Relaxed structures from a DFT study of these cases:
- a Ga vacancy near the interface of amorphous Al2O3 on amorphous InGaZnO4
- a Ga vacancy with added H near the interface of amorphous Al2O3 on amorphous InGaZnO4

They can include metastable forms and reference structures, such as a clean host or a free molecule. Learned potentials proposed many of the starting structures, and made any amorphous part.

A periodic cell (Al52Ga19In20O158Zn20, charge -3), relaxed in r2SCAN:
269
Lattice="11 0 0 0 11 0 0 0 25.6374" pbc="T T T"
O 7.593 9.488 0.227
O 0.304 9.915 0.249
Ga 8.296 3.747 0.29
In 2.576 3.938 0.485
Zn 6.865 0.233 0.636
O 5.725 7.18 0.646
Zn 3.645 0.506 0.719
O 8.966 5.338 1.031
Ga 5.697 5.289 1.08
In 3.59 7.514 1.099
O 1.397 7.701 1.113
In 9.424 9.094 1.102
O 5.876 3.224 1.167
In 10.953 6.136 1.151
O 3.842 5.387 1.289
O 3.074 2.205 1.607
O 9.063 2.67 1.584
O 3.351 9.729 1.56
O 0.399 0.959 1.734
Zn 10.968 2.872 1.657
Zn 1.488 9.616 1.873
O 5.547 0.325 2.104
O 0.899 4.465 2.166
O 9.675 7.496 2.53
Ga 5.782 2.075 2.559
O 8.833 10.502 2.599
O 6.399 5.556 2.856
Zn 8.432 5.78 2.897
Ga 10.415 0.275 3.125
O 4.347 7.692 3.11
Ga 2.856 2.003 3.409
Zn 8.798 2.827 3.501
O 0.442 9.694 3.525
In 4.343 9.883 3.453
O 1.13 6.711 3.689
O 7.138 1.919 3.795
O 4.6 2.656 3.874
O 2.883 0.299 4.028
Zn 4.997 4.683 4
Ga 1.314 4.85 3.965
Ga 10.775 7.927 3.979
O 9.249 4.54 4.201
O 1.61 2.958 4.308
In 6.085 7.372 4.307
O 6.18 9.46 4.314
O 10.019 1.484 4.411
Zn 2.949 7.093 4.373
O 3.189 5.143 4.537
In 7.625 10.942 4.476
O 7.932 6.945 5.08
Zn 1.673 10.153 5.079
O 3.062 8.829 5.161
Ga 5.693 2.367 5.547
O 6.188 4.172 5.484
Zn 0.049 2.696 5.617
O 0.758 4.816 5.835
O 10.644 8.018 5.756
In 8.249 5 5.947
O 8.925 10.119 5.857
O 6.628 0.91 6.122
O 5.056 6.832 6.09
In 2.701 3.927 6.301
O 4.091 2.29 6.524
Zn 0.271 6.451 6.717
In 8.694 8.213 6.771
O 0.967 10.606 6.814
In 4.017 8.355 7.021
O 1.396 2.42 7.082
O 9.664 2.446 7.107
In 9.927 0.316 7.233
Zn 2.798 0.821 7.229
Zn 5.606 5.394 7.366
O 9.397 6.222 7.4
O 4.156 10.381 7.364
O 1.83 7.522 7.597
O 7.399 4.387 7.75
O 3.903 4.55 7.887
O 6.934 8.769 7.908
In 6.194 10.825 7.901
Ga 0.963 9.131 7.971
In 7.987 2.515 8.538
Ga 4.308 2.823 8.527
O 10.185 8.9 8.467
O 8.275 0.31 8.561
O 5.96 1.947 8.642
In 0.196 3.021 8.727
Zn 8.432 5.505 9.026
O 3.152 1.476 9.072
O 4.176 8.142 9.146
O 5.999 6.056 9.225
O 10.812 0.965 9.296
Zn 2.356 7.048 9.433
O 1.913 9.777 9.427
O 9.412 3.811 9.618
In 6.307 8.076 9.838
Zn 1.617 0.623 9.941
Ga 3.73 9.784 9.922
O 1.562 3.891 9.97
O 5.468 10.501 9.956
Ga 10.015 7.919 10.08
O 8.377 7.042 10.229
O 0.48 6.874 10.329
O 4.55 3.462 10.376
In 9.246 0.195 10.525
Ga 4.84 5.346 10.461
Zn 5.841 1.514 10.586
O 7.844 1.776 10.704
O 3.139 6.038 10.764
Ga 2.856 3.092 11.141
O 9.775 9.346 11.281
O 2.077 1.486 11.569
In 1.145 5.298 11.605
In 9.168 3.049 11.669
O 3.418 9.786 11.762
O 6.232 8.679 11.87
O 5.667 5.881 12.021
Zn 7.584 6.367 12.019
O 10.993 3.607 12.329
Zn 5.22 10.352 12.336
O 10.068 1.015 12.431
O 5.177 1.32 12.351
O 8.308 4.689 12.513
O 2.763 4.182 12.619
Ga 0.891 1.241 12.897
Zn 3.904 5.736 12.926
Ga 9.833 8.908 13.086
Ga 2.416 9.092 13.164
O 8.381 7.737 13.322
O 0.572 8.284 13.399
O 3.243 7.451 13.464
Ga 5.929 2.181 13.724
O 7.814 2.229 13.73
O 0.544 5.616 13.668
Ga 6.679 8.419 13.682
O 1.517 10.724 13.757
Al 0.101 3.969 14.113
O 5.997 3.981 14.118
Al 7.87 4.091 14.093
O 6.323 10.19 14.082
O 0.735 2.286 14.384
O 9.557 10.046 14.522
In 9.354 1.163 14.749
Al 0.659 7.017 14.651
O 9.475 3.716 14.901
O 7.567 5.563 15.117
O 5.754 7.541 15.142
O 3.121 9.28 15.099
O 4.041 5.696 15.203
Al 5.76 5.356 15.308
Al 3.65 7.535 15.254
O 5.385 1.502 15.405
Al 1.886 10.453 15.481
O 10.209 7.3 15.632
Al 6.245 10.951 15.651
O 3.064 3.345 15.814
O 1.97 6.8 15.78
O 0.722 4.232 15.987
Al 2.488 5.039 16.007
Al 9.818 9.045 15.983
Al 1.406 2.479 16.085
Al 8.623 6.576 16.145
O 7.88 0.398 16.21
O 2.221 0.939 16.301
O 8.178 8.357 16.338
O 0.465 9.714 16.349
Al 4.601 2.773 16.427
O 10.528 1.883 16.601
Al 9.802 3.585 16.718
O 5.691 4.174 16.753
O 5.564 9.758 16.758
Al 6.474 8.152 16.859
O 9.05 5.197 17.231
O 8.046 2.924 17.258
O 4.026 7.677 17.265
O 6.877 6.418 17.406
Al 7.257 4.518 17.553
Al 7.911 1.243 17.762
O 2.537 5.201 17.806
Al 4.226 9.329 17.813
O 2.77 10.184 17.812
O 4.294 1.939 17.932
Al 2.643 1.039 18.14
O 1.574 2.583 18.053
Al 1.017 9.61 18.051
Al 2.756 6.881 18.251
O 10.373 3.549 18.521
O 1.402 7.962 18.523
O 6.5 0.578 18.625
Al 10.896 1.805 18.604
Al 1.198 4.311 18.645
O 10.237 9.132 18.597
O 6.733 8.534 18.686
O 0.862 0.223 18.836
O 9.305 0.874 18.791
O 0.182 5.768 18.958
Al 9.486 5.079 19.199
Al 7.265 6.861 19.15
O 7.504 4.77 19.325
Al 10.746 7.475 19.277
O 8.999 6.878 19.371
Al 5.131 1.546 19.462
O 4.579 9.377 19.631
Al 6.403 10.006 19.74
Al 9.506 10.347 19.651
O 3.341 0.934 19.912
O 3.485 6.757 19.89
O 1.943 4.233 20.332
O 5.99 6.429 20.338
O 0.472 1.941 20.448
O 6.011 2.833 20.434
O 8.009 10.168 20.484
Al 0.989 0.228 20.718
Al 6.21 4.659 20.743
Al 4.866 7.792 20.706
O 5.597 0.384 20.862
O 9.792 4.727 20.941
O 2.078 9.777 20.856
Al 3.765 10.498 20.917
Al 2.985 5.501 21.016
O 0.134 7.524 21.015
O 10.445 10.427 21.104
Al 1.341 3.011 21.471
O 6.208 8.796 21.478
O 4.411 4.609 21.61
Al 6.617 1.691 21.793
Al 0.074 5.809 21.789
Al 1.69 8.191 21.772
O 3.63 8.224 21.996
O 1.849 6.283 22.122
Al 7.615 9.624 22.111
O 8.291 2.346 22.229
O 7.223 4.874 22.284
Al 8.898 4.196 22.376
O 1.037 0.488 22.545
O 2.73 2.471 22.505
O 0.468 3.983 22.628
O 3.884 10.928 22.728
Al 4.172 3.412 22.896
Al 10.634 10.262 22.878
O 7.015 0.115 22.984
O 9.076 9.087 22.983
O 5.646 2.455 23.093
O 9.822 5.964 23.087
Al 2.51 0.867 23.321
O 0.789 8.874 23.283
O 5.049 6.434 23.605
Al 4.164 7.899 23.628
Al 6.604 5.761 23.697
Al 5.372 10.813 23.689
Al 9.3 7.479 23.764
Al 8.719 1.718 23.854
O 10.019 0.534 24.183
O 9.332 3.543 24.18
O 7.6 7.169 24.189
O 5.38 9.122 24.246
Al 0.117 3.93 24.32
O 4.08 3.507 24.666
O 2.846 8.031 24.755
O 2.199 0.538 24.985
Al 5.729 2.664 24.992
Al 1.065 8.402 25.021
O 5.194 0.837 25.123
O 6.701 4.598 25.07
O 7.51 1.952 25.151
O 1.008 5.149 25.199
O 10.271 7.687 25.235
Al 6.58 8.222 25.203
O 0.597 2.574 25.339
Al 0.488 0.742 25.518

A periodic cell (Al52Ga19In20O158Zn20, charge -3), relaxed in r2SCAN:
269
Lattice="11 0 0 0 11 0 0 0 25.6374" pbc="T T T"
O 7.584 9.46 0.246
O 0.291 9.889 0.246
Ga 8.268 3.728 0.312
In 2.553 3.9 0.489
Zn 6.844 0.222 0.56
Zn 3.616 0.481 0.675
O 5.702 7.17 0.674
Ga 5.679 5.266 1.087
O 8.934 5.316 1.073
In 10.927 6.1 1.121
In 3.552 7.473 1.117
O 1.371 7.672 1.108
In 9.421 9.06 1.116
O 5.875 3.182 1.177
O 3.823 5.353 1.286
O 3.358 9.705 1.531
O 3.071 2.163 1.601
O 9.034 2.636 1.598
O 0.391 0.923 1.741
Zn 10.945 2.84 1.688
Zn 1.494 9.591 1.857
O 5.576 0.28 2.075
O 0.884 4.449 2.189
O 9.756 7.457 2.527
Ga 5.817 2.02 2.566
O 8.905 10.398 2.695
O 6.383 5.506 2.863
Zn 8.469 5.751 2.965
O 4.312 7.682 3.14
Ga 10.476 0.22 3.177
Ga 2.887 1.946 3.405
In 4.414 9.858 3.393
Zn 8.793 2.763 3.525
O 0.554 9.667 3.578
O 7.147 1.811 3.834
O 1.256 6.71 3.768
O 4.629 2.581 3.892
O 2.96 0.243 4.032
Ga 1.377 4.83 3.972
Ga 10.863 7.896 3.967
Zn 5.034 4.609 4.061
O 9.231 4.462 4.247
In 6.108 7.302 4.225
O 1.683 2.923 4.327
O 10.064 1.468 4.415
O 6.205 9.398 4.355
In 7.675 10.868 4.542
O 3.241 5.119 4.596
Zn 3.026 7.096 4.571
O 7.982 6.887 4.958
Zn 1.811 10.104 5.137
O 3.272 8.844 5.345
O 6.255 4.032 5.473
Ga 5.729 2.257 5.557
Zn 0.06 2.663 5.644
O 10.645 7.957 5.736
O 0.748 4.721 5.818
O 8.984 10.111 5.942
In 8.173 4.964 5.952
O 5.222 6.731 6.096
O 6.613 0.79 6.191
In 2.724 3.86 6.304
O 4.142 2.213 6.597
Zn 0.218 6.348 6.698
In 8.708 8.165 6.691
O 1.083 10.53 6.874
In 4.559 8.476 6.998
O 1.436 2.351 7.111
O 9.717 2.335 7.178
In 10.02 0.192 7.393
Zn 2.808 0.817 7.39
O 9.333 6.205 7.371
Zn 5.627 5.444 7.591
O 1.713 7.32 7.572
O 6.832 8.702 7.741
O 7.381 4.392 7.818
O 4.201 10.412 7.815
O 3.929 4.539 7.864
Ga 1.047 8.985 7.953
In 6.324 10.854 8.1
Ga 4.421 2.846 8.504
O 10.243 8.925 8.483
In 8.072 2.511 8.573
O 8.343 0.252 8.704
O 6.036 1.921 8.751
In 0.255 2.964 8.783
O 4.258 7.963 9.02
Zn 8.513 5.492 9.073
O 3.164 1.648 9.243
Zn 2.406 6.846 9.273
O 10.87 0.902 9.366
O 1.995 9.62 9.435
O 6.046 5.962 9.516
O 9.469 3.813 9.62
In 6.426 8.005 9.826
Ga 3.863 9.611 9.815
O 1.601 3.949 9.938
Zn 1.657 0.389 9.987
Ga 10.123 7.956 10.124
O 5.753 10.08 10.097
O 8.463 7.091 10.209
O 4.651 3.537 10.361
O 0.523 6.858 10.369
In 9.309 0.21 10.684
O 7.936 1.838 10.759
Zn 5.976 2.021 10.758
Ga 4.789 5.376 10.75
O 3.153 6.17 10.804
Ga 2.871 2.898 10.897
O 9.78 9.303 11.425
O 1.927 1.427 11.502
In 9.171 3.177 11.736
In 1.381 5.353 11.672
O 3.627 9.691 11.71
O 6.471 8.152 12.016
O 5.132 1.306 12.23
Zn 7.906 6.552 12.161
Zn 5.482 10.313 12.21
O 2.815 3.905 12.445
O 10.86 4.035 12.351
O 7.901 4.641 12.394
O 10.101 1.107 12.504
O 5.386 5.683 12.471
Ga 0.927 1.29 12.96
Ga 5.293 7.369 13.176
Ga 9.987 8.755 13.217
Ga 2.561 9.188 13.168
O 0.819 8.274 13.403
O 3.512 7.575 13.502
Zn 4.22 4.424 13.554
O 9.042 7.193 13.595
Ga 6.046 1.71 13.765
O 7.923 2.24 13.82
O 1.594 10.783 13.759
O 1.099 5.566 13.888
O 6.416 10.708 13.9
O 5.822 3.546 14.139
Al 0.082 4.133 14.121
Al 7.598 4.066 14.053
O 0.778 2.486 14.308
O 9.642 9.916 14.607
Al 0.821 7.07 14.705
In 9.316 0.993 14.757
O 9.418 4.162 14.815
O 7.292 5.55 15.038
O 3.168 9.349 15.123
O 5.598 7.546 15.18
O 4.032 5.661 15.273
Al 8.787 6.541 15.438
Al 3.671 7.61 15.383
Al 1.921 10.5 15.488
O 5.347 1.405 15.56
Al 6.261 10.903 15.625
O 10.426 7.292 15.736
O 3.024 3.384 15.762
Al 5.701 5.744 15.861
O 2.057 6.913 15.909
Al 2.425 5.079 16.005
Al 1.341 2.53 16.052
O 0.648 4.276 16.108
O 7.897 0.276 16.25
O 8.229 8.165 16.203
Al 9.876 8.97 16.183
O 2.173 1.003 16.286
O 0.543 9.736 16.336
O 10.448 1.95 16.433
Al 4.6 2.796 16.372
Al 9.749 3.692 16.618
O 5.592 9.705 16.699
O 5.659 4.17 16.818
Al 6.589 8.187 16.804
O 8.903 5.275 17.11
O 8.019 2.909 17.168
O 3.974 7.721 17.311
O 6.515 6.428 17.398
Al 7.266 4.494 17.509
Al 7.873 1.249 17.718
O 2.51 5.217 17.811
Al 4.259 9.361 17.799
O 2.814 10.259 17.802
O 4.233 2.041 17.939
O 1.492 2.598 18.035
Al 1.074 9.662 18.017
Al 2.634 1.114 18.114
Al 2.68 6.915 18.228
O 10.127 9.154 18.384
O 10.286 3.579 18.458
O 1.351 8.026 18.541
O 6.454 0.602 18.592
Al 10.844 1.85 18.611
Al 1.117 4.348 18.565
O 6.789 8.578 18.633
O 9.277 0.902 18.747
O 0.815 0.232 18.81
O 0.113 5.813 18.847
Al 9.422 5.133 19.114
Al 7.191 6.857 19.082
Al 10.67 7.506 19.189
O 7.465 4.812 19.272
O 8.929 6.915 19.335
Al 5.105 1.597 19.431
O 4.585 9.395 19.613
Al 9.482 10.352 19.568
Al 6.397 10.027 19.713
O 3.299 0.979 19.902
O 3.417 6.788 19.879
O 1.836 4.263 20.299
O 5.948 6.451 20.322
O 0.41 1.939 20.426
O 6.004 2.862 20.42
O 8 10.211 20.457
Al 0.972 0.227 20.675
Al 6.186 4.684 20.722
Al 4.822 7.804 20.695
O 5.568 0.419 20.835
O 2.087 9.788 20.825
O 9.757 4.77 20.867
O 0.097 7.555 20.934
Al 3.76 10.545 20.88
Al 2.922 5.504 20.974
O 10.444 10.37 21.023
Al 1.266 3.029 21.442
O 6.185 8.82 21.448
O 4.352 4.617 21.586
Al 0.008 5.86 21.708
Al 1.667 8.194 21.723
Al 6.597 1.715 21.779
O 3.601 8.197 22.002
O 1.775 6.278 22.088
Al 7.594 9.642 22.075
O 8.283 2.359 22.223
Al 8.919 4.218 22.342
O 7.213 4.879 22.264
O 0.998 0.478 22.5
O 2.663 2.499 22.494
O 0.325 3.925 22.609
O 3.854 10.943 22.701
Al 10.609 10.248 22.825
Al 4.128 3.422 22.881
O 6.98 0.118 22.959
O 9.779 5.982 23.03
O 9.049 9.091 22.952
O 5.616 2.477 23.076
Al 2.465 0.872 23.285
O 0.763 8.862 23.252
O 5.035 6.414 23.623
Al 4.138 7.874 23.63
Al 6.593 5.742 23.693
Al 9.267 7.484 23.743
Al 5.34 10.796 23.657
Al 8.711 1.732 23.846
O 10.002 0.527 24.16
O 9.293 3.55 24.212
O 7.579 7.156 24.198
O 5.358 9.108 24.24
Al 0.085 3.889 24.32
O 4.046 3.486 24.66
O 2.819 8.003 24.755
O 2.163 0.526 24.95
Al 5.704 2.656 24.977
Al 1.042 8.381 24.997
O 5.166 0.824 25.093
O 7.486 1.928 25.135
O 6.671 4.579 25.078
O 0.987 5.11 25.186
O 10.251 7.667 25.211
Al 6.552 8.205 25.21
O 0.565 2.55 25.36
Al 0.46 0.716 25.514

A periodic cell (Al52Ga19In20O158Zn20, charge -1), relaxed in r2SCAN:
269
Lattice="11 0 0 0 11 0 0 0 25.6374" pbc="T T T"
O 7.587 9.468 0.219
O 0.293 9.904 0.249
Ga 8.306 3.735 0.314
In 2.576 3.926 0.488
Zn 6.937 0.233 0.675
Zn 3.566 0.509 0.665
O 5.725 7.176 0.683
Ga 5.699 5.283 1.091
O 8.97 5.31 1.102
In 3.583 7.489 1.085
O 1.393 7.698 1.127
In 9.419 9.073 1.066
O 5.855 3.199 1.19
In 10.95 6.125 1.161
O 3.843 5.364 1.306
O 3.09 2.176 1.624
O 9.076 2.641 1.614
Zn 10.979 2.87 1.641
O 3.362 9.773 1.573
O 0.405 0.952 1.748
Zn 1.484 9.616 1.851
O 0.927 4.448 2.175
O 5.822 0.264 2.334
O 9.653 7.511 2.538
O 8.81 10.564 2.492
Ga 5.816 2.085 2.594
O 6.387 5.512 2.886
Zn 8.44 5.788 2.967
Ga 10.386 0.267 3.111
O 4.288 7.651 3.105
Ga 2.842 1.979 3.415
Zn 8.851 2.825 3.52
O 0.418 9.692 3.501
In 4.288 9.833 3.478
O 1.079 6.69 3.708
O 7.165 2.035 3.861
O 4.59 2.628 3.908
Zn 4.989 4.642 3.994
Ga 1.332 4.843 3.966
Ga 10.748 7.942 3.976
O 2.893 0.3 4.092
O 9.343 4.511 4.247
In 7.397 10.882 4.181
O 1.635 2.962 4.348
Zn 2.892 7.081 4.335
In 6.016 7.279 4.341
O 6.054 9.338 4.411
O 10.1 1.421 4.513
O 3.201 5.135 4.575
O 7.912 6.843 5.039
Zn 1.622 10.158 5.052
O 2.983 8.811 5.153
Ga 5.672 2.354 5.549
O 8.781 10.031 5.524
Zn 0.092 2.881 5.638
O 6.144 4.165 5.567
O 10.642 8.059 5.767
O 0.819 4.845 5.877
O 6.491 0.795 5.967
In 8.319 4.942 5.982
O 4.997 6.797 6.152
In 2.739 3.936 6.339
In 9.77 0.488 6.582
O 4.098 2.28 6.637
In 8.672 8.203 6.648
O 0.825 10.678 6.739
Zn 0.31 6.488 6.751
O 9.67 2.597 7.024
In 3.825 8.282 7.019
O 1.452 2.433 7.15
Zn 2.693 0.799 7.225
Zn 5.671 5.335 7.315
O 9.433 6.231 7.386
O 4.072 10.332 7.464
O 1.729 7.612 7.64
In 6.235 10.756 7.742
O 7.433 4.425 7.804
O 6.958 8.726 7.777
Ga 0.792 9.217 7.908
O 3.923 4.481 8.013
O 8.348 0.381 8.172
In 8.018 2.528 8.528
O 10.044 8.989 8.513
Ga 4.32 2.589 8.603
O 6.015 1.86 8.675
In 0.201 2.969 8.767
Zn 8.599 5.464 9.041
O 4.11 8.229 9.119
O 3.247 1.105 9.178
O 5.805 5.971 9.288
O 10.901 1.009 9.405
O 1.823 9.667 9.416
In 6.218 7.985 9.607
Ga 3.808 10.084 9.617
O 9.427 3.755 9.657
Ga 4.215 5.232 9.778
Zn 2.236 7.605 9.75
O 5.695 10.367 9.849
O 1.598 3.887 9.962
In 9.268 10.963 10.04
Zn 1.574 0.456 10.148
Ga 9.964 7.952 10.086
O 8.35 7.041 10.164
O 4.398 3.432 10.351
O 0.414 6.92 10.357
Zn 6.047 1.222 10.595
O 7.997 1.546 10.584
O 3.048 6.179 10.784
Ga 2.795 3.067 11.231
O 9.817 9.414 11.261
In 0.987 5.273 11.532
O 2.036 1.488 11.649
O 6.102 8.495 11.642
O 3.407 9.855 11.599
In 9.129 2.852 11.745
Zn 8.008 6.492 12.054
O 5.242 1.246 12.301
O 10.909 3.634 12.318
O 8.21 4.66 12.362
O 6.146 7.264 12.492
Zn 5.104 10.236 12.453
O 2.685 4.247 12.611
O 10.058 1.015 12.701
Zn 3.591 5.864 12.853
Ga 0.874 1.277 13.013
Ga 2.454 9.19 13.127
Ga 9.953 9.162 13.119
O 8.558 7.922 13.298
O 3.402 7.608 13.411
O 0.634 8.364 13.383
Ga 5.881 2.261 13.648
O 7.764 2.3 13.644
O 0.468 5.691 13.619
O 1.577 10.766 13.792
O 5.954 4.097 13.977
Al 7.847 4.161 14.01
Ga 6.867 8.281 13.997
O 6.282 10.044 14.047
Al 0.093 4.03 14.11
O 0.912 2.461 14.363
Al 0.603 7.081 14.639
O 9.589 10.086 14.661
In 9.289 1.191 14.77
O 9.446 3.746 14.852
O 7.566 5.667 15.001
O 4.006 5.734 15.131
O 3.209 9.341 15.089
O 5.341 1.522 15.307
Al 5.734 5.419 15.271
O 5.728 7.497 15.303
Al 3.671 7.585 15.255
Al 1.954 10.475 15.519
Al 6.176 10.941 15.589
O 1.972 6.861 15.689
O 10.203 7.32 15.701
O 3.073 3.416 15.838
O 0.696 4.302 15.998
Al 2.474 5.104 15.998
Al 1.434 2.541 16.08
Al 9.842 9.059 16.117
O 7.786 0.439 16.161
Al 8.601 6.581 16.163
O 2.251 0.995 16.293
O 8.111 8.372 16.251
O 0.544 9.694 16.335
Al 4.601 2.794 16.397
O 10.533 1.911 16.533
Al 9.8 3.6 16.689
O 5.723 4.194 16.663
O 5.563 9.774 16.767
Al 6.456 8.15 16.933
O 8.032 2.916 17.248
O 9.021 5.181 17.2
O 4 7.701 17.294
O 6.911 6.412 17.424
Al 7.25 4.506 17.562
Al 7.873 1.238 17.741
O 2.521 5.255 17.794
Al 4.226 9.354 17.828
O 2.782 10.223 17.785
O 4.328 1.972 17.915
O 1.569 2.603 18.044
Al 1.048 9.625 18.033
Al 2.666 1.08 18.125
Al 2.759 6.907 18.302
O 10.357 3.546 18.501
O 10.176 9.125 18.454
O 6.493 0.571 18.64
Al 10.888 1.809 18.589
Al 1.192 4.332 18.626
O 1.399 7.991 18.554
O 9.299 0.854 18.725
O 6.741 8.527 18.712
O 0.848 0.219 18.82
O 0.163 5.774 18.921
Al 9.482 5.069 19.195
Al 7.266 6.84 19.179
O 7.496 4.765 19.333
Al 10.735 7.474 19.251
O 8.998 6.876 19.365
Al 5.139 1.555 19.464
O 4.576 9.381 19.638
Al 9.492 10.331 19.601
Al 6.398 10.008 19.764
O 3.358 0.951 19.888
O 3.483 6.754 19.922
O 1.923 4.246 20.327
O 0.458 1.935 20.428
O 5.984 6.423 20.36
O 6.006 2.833 20.458
O 8.013 10.181 20.485
Al 0.976 0.22 20.696
Al 4.863 7.794 20.724
Al 6.202 4.653 20.769
O 5.589 0.386 20.876
O 9.789 4.728 20.933
O 2.096 9.794 20.857
Al 3.778 10.525 20.922
Al 2.976 5.493 21.042
O 0.136 7.527 20.989
O 10.452 10.371 21.05
Al 1.316 3.012 21.456
O 6.21 8.802 21.477
O 4.402 4.599 21.641
Al 6.613 1.684 21.812
Al 0.064 5.817 21.78
Al 1.692 8.194 21.763
O 3.626 8.218 22.01
O 1.831 6.283 22.134
Al 7.613 9.632 22.115
O 8.286 2.347 22.246
O 7.217 4.863 22.306
Al 8.905 4.2 22.382
O 0.999 0.485 22.521
O 2.706 2.465 22.496
O 0.44 3.968 22.628
O 3.883 10.94 22.749
Al 10.622 10.244 22.847
Al 4.159 3.383 22.909
O 7.011 0.112 23.005
O 9.074 9.081 22.978
O 5.629 2.414 23.128
O 9.81 5.957 23.077
Al 2.476 0.857 23.294
O 0.785 8.87 23.274
Al 4.157 7.897 23.637
Al 6.599 5.747 23.72
O 5.046 6.432 23.651
Al 5.367 10.819 23.727
Al 9.289 7.47 23.759
Al 8.711 1.714 23.865
O 10.009 0.525 24.184
O 9.325 3.543 24.208
O 7.598 7.154 24.206
Al 0.114 3.922 24.323
O 5.368 9.118 24.259
O 4.068 3.47 24.683
O 2.838 8.032 24.767
O 2.156 0.525 24.956
Al 5.721 2.639 25.023
Al 1.056 8.391 25.011
O 6.699 4.59 25.108
O 5.208 0.802 25.215
O 7.513 1.946 25.178
O 1.002 5.138 25.212
O 10.275 7.663 25.228
Al 6.564 8.207 25.208
O 0.592 2.566 25.348
Al 0.452 0.731 25.505
